Relaxed surfaces of TiTe5 (Cmcm)

Miller indices refer to the conventional cell with roughly a = 3.9 Å, b = 15.4 Å, c = 13.7 Å. A slab's termination, or an adsorbate's site, needn't be the most stable one. Unless it was free, the lattice is the bulk crystal's, which may come from another functional.

A (010) slab (20 Te and 4 Ti atoms), relaxed in r2SCAN+D4:
24
Lattice="3.914 0 0 0 13.63 0 0 0 27.0415" pbc="T T F"
Te 0 8.87 7.341
Te 0 11.575 7.341
Te 1.957 3.407 8.679
Ti 1.957 10.222 8.947
Te 0 0.936 9.31
Te 0 5.879 9.31
Te 1.957 7.746 10.448
Te 1.957 12.699 10.448
Ti 0 3.407 10.81
Te 0 10.222 11.073
Te 1.957 2.053 12.413
Te 1.957 4.762 12.413
Te 1.957 8.868 14.628
Te 1.957 11.577 14.628
Te 0 3.407 15.969
Ti 0 10.222 16.232
Te 1.957 0.931 16.593
Te 1.957 5.884 16.593
Te 0 7.751 17.731
Te 0 12.694 17.731
Ti 1.957 3.407 18.095
Te 1.957 10.222 18.363
Te 0 2.055 19.701
Te 0 4.76 19.701

A (021) slab (40 Te and 8 Ti atoms), relaxed in r2SCAN+D4:
48
Lattice="3.914 0 0 0 30.8991 0 0 0 27.6629" pbc="T T F"
Te 0 28.829 7.593
Te 1.957 0.011 7.895
Te 0 11.51 8.011
Te 1.957 26.403 8.053
Te 1.957 5.656 9.107
Te 1.957 9.342 9.434
Te 0 20.712 9.459
Te 0 24.365 9.752
Ti 1.957 12.111 9.954
Ti 0 27.282 10.034
Te 1.957 3.279 10.394
Te 1.957 29.23 10.739
Te 0 14.059 10.766
Te 0 18.354 10.795
Ti 0 5.239 11.162
Te 0 8.151 11.261
Ti 1.957 20.333 11.516
Te 1.957 23.225 11.594
Te 0 11.604 11.964
Te 1.957 26.816 12.068
Te 1.957 6.23 13.038
Te 0 21.422 13.339
Te 1.957 1.606 13.585
Te 0 3.781 13.655
Te 0 16.768 14.008
Te 1.957 18.943 14.077
Te 0 30.026 14.324
Te 1.957 14.32 14.625
Te 1.957 24.633 15.595
Te 0 8.945 15.699
Ti 1.957 0.216 16.147
Te 1.957 28.223 16.069
Te 0 12.399 16.402
Ti 0 15.31 16.5
Te 0 2.195 16.868
Te 0 6.491 16.897
Te 1.957 22.218 16.924
Te 1.957 17.271 17.269
Ti 0 24.166 17.629
Ti 1.957 8.438 17.709
Te 0 27.083 17.911
Te 1.957 11.207 18.229
Te 0 30.737 18.203
Te 1.957 14.893 18.556
Te 1.957 25.045 19.609
Te 0 9.039 19.651
Te 1.957 20.538 19.768
Te 0 22.619 20.07

A (133) slab (50 Te and 10 Ti atoms), relaxed in r2SCAN+D4:
60
Lattice="9.3478 0 0 -1.973 16.4093 0 0 0 26.9818" pbc="T T F"
Te 4.161 2.007 6.892
Te 7.323 8.132 6.99
Te 5.967 5.781 7.567
Te 1.253 15.887 7.586
Te 8.981 0.489 7.699
Ti 1.955 1.784 8.393
Te 0.072 10.392 8.526
Te 3.647 6.694 9.072
Te 4.354 9.459 9.052
Te 8.855 2.803 9.154
Ti 7.208 9.472 9.329
Te 6.21 12.174 9.466
Te -1.071 14.054 9.77
Te 3.216 3.731 9.89
Te 4.562 15.188 10.158
Te 7.175 6.901 10.359
Ti 8.954 0.171 10.504
Te 2.562 0.281 10.536
Ti 4.763 7.828 11.478
Te 6.483 1.052 11.672
Te 1.84 7.696 11.655
Te 1.186 4.562 11.797
Te 7.222 9.123 12.064
Te 3.556 10.359 12.063
Te 5.697 12.417 12.394
Te 0.902 1.63 12.599
Te 4.74 5.216 12.663
Te 2.091 13.577 12.666
Te 7.417 15.007 12.856
Ti 4.544 14.945 12.999
Ti 2.345 6.002 13.983
Te -0.527 5.94 14.126
Te 4.798 7.37 14.316
Te 2.15 15.731 14.318
Te 7.96 2.908 14.383
Te 1.193 8.53 14.588
Te 3.333 10.587 14.919
Te -0.333 11.824 14.918
Te 5.703 16.385 15.185
Te 2.38 3.486 15.31
Te 5.049 13.251 15.326
Ti 2.127 13.119 15.504
Te 6.301 4.257 16.445
Ti -0.092 4.367 16.477
Te -0.285 14.046 16.623
Te 2.328 5.759 16.824
Te 5.646 0.806 17.092
Te 7.961 6.893 17.212
Te 0.679 8.772 17.516
Ti -0.318 11.474 17.653
Te 0.007 1.735 17.827
Te 2.535 11.488 17.93
Te 3.243 14.252 17.91
Te 6.817 10.555 18.456
Ti 6.907 2.754 18.589
Te -0.119 4.048 19.283
Te 5.637 5.06 19.396
Te 0.923 15.166 19.415
Te -0.434 12.815 19.992
Te 4.702 2.531 20.089

A (021) slab (20 Te and 4 Ti atoms), relaxed in r2SCAN+D4 with the first 8 atoms held:
24
Lattice="3.914 0 0 1.957 15.4496 0 0 0 27.0493" pbc="T T F"
Ti 3.914 5.118 11.406
Te 3.914 8.008 11.564
Te 3.914 11.566 11.892
Te 1.957 6.119 13.282
Te 1.957 1.459 13.767
Te 3.914 3.64 13.896
Te 1.957 14.43 14.381
Te 3.914 8.983 15.771
Te 1.957 13.507 7.401
Te 1.957 0.139 7.663
Te 3.914 11.081 7.915
Te 1.957 5.55 9.354
Te 1.957 9.11 9.694
Ti 1.957 12.016 9.87
Te 1.957 3.159 10.625
Te 3.914 13.976 10.553
Te 3.914 12.525 16.199
Ti 3.914 15.441 16.256
Te 3.914 1.959 17.019
Te 3.914 6.619 17.126
Ti 1.957 8.624 17.804
Te 1.957 11.429 18.088
Te 1.957 15.039 18.32
Te 3.914 9.376 19.691

A (153) slab (60 Te and 12 Ti atoms), relaxed in r2SCAN+D4 with the first 26 atoms held:
72
Lattice="12.1926 0 0 -2.7691 15.3249 0 0 0 26.8594" pbc="T T F"
Te 8.139 14.352 11.202
Te 9.592 3.488 11.504
Te 4.226 4.994 11.538
Te 3.028 2.029 11.891
Ti 7.065 4.748 12.017
Te 4.998 10.875 12.04
Te 6.17 7.5 12.078
Te 9.592 5.898 12.742
Te 8.42 9.273 12.705
Ti 7.525 12.026 12.765
Te -0.631 14.744 12.891
Te -1.829 11.779 13.245
Te 4.998 13.285 13.279
Te 6.451 2.421 13.581
Te 1.084 3.927 13.615
Te -0.113 0.962 13.968
Ti 3.924 3.68 14.094
Te 1.857 9.808 14.117
Te 3.028 6.433 14.155
Te 6.451 4.831 14.819
Te 5.279 8.206 14.782
Ti 4.384 10.958 14.842
Te 8.42 13.677 14.968
Te 7.223 10.712 15.322
Te 1.857 12.217 15.356
Te 3.309 1.354 15.657
Te 3.102 5.322 7.331
Te 10.818 7.13 7.374
Te 2.454 11.957 7.438
Te 3.44 7.999 7.517
Te 10.018 3.944 7.777
Te -1.02 12.995 7.944
Te 0.356 9.543 8.022
Ti 1.157 6.857 8.366
Te 4.094 13.929 8.439
Te 8.569 1.776 8.799
Ti 1.418 13.985 8.924
Te 1.825 0.136 9.097
Te 7.445 6.071 9.42
Te 0.316 4.448 9.521
Te 6.268 3.217 9.696
Ti 10.235 5.836 10.025
Te 9.251 8.543 10.024
Te 8.098 11.93 9.987
Te -0.615 10.376 10.612
Te 5.274 0.525 10.743
Ti -1.577 13.094 10.705
Te 0.598 6.93 10.993
Te 1.299 12.771 11.262
Te 10.15 2.935 15.598
Te -1.342 8.776 15.866
Te 6.175 15.181 16.117
Ti 0.832 2.612 16.154
Te -0.129 5.33 16.247
Te 2.198 7.162 16.835
Ti 1.214 9.87 16.835
Te 3.35 3.776 16.872
Te 5.18 12.489 17.163
Te -1.06 11.257 17.338
Te 4.003 9.635 17.439
Te 0.2 0.245 17.763
Ti 10.031 1.721 17.935
Te 2.88 13.93 18.06
Te 7.354 1.777 18.421
Ti 10.292 8.848 18.493
Te -1.1 6.163 18.837
Te 0.276 2.711 18.915
Te 1.431 11.762 19.082
Te 8.009 7.706 19.342
Te 8.994 3.749 19.422
Te 0.63 8.575 19.486
Te 8.347 10.384 19.528
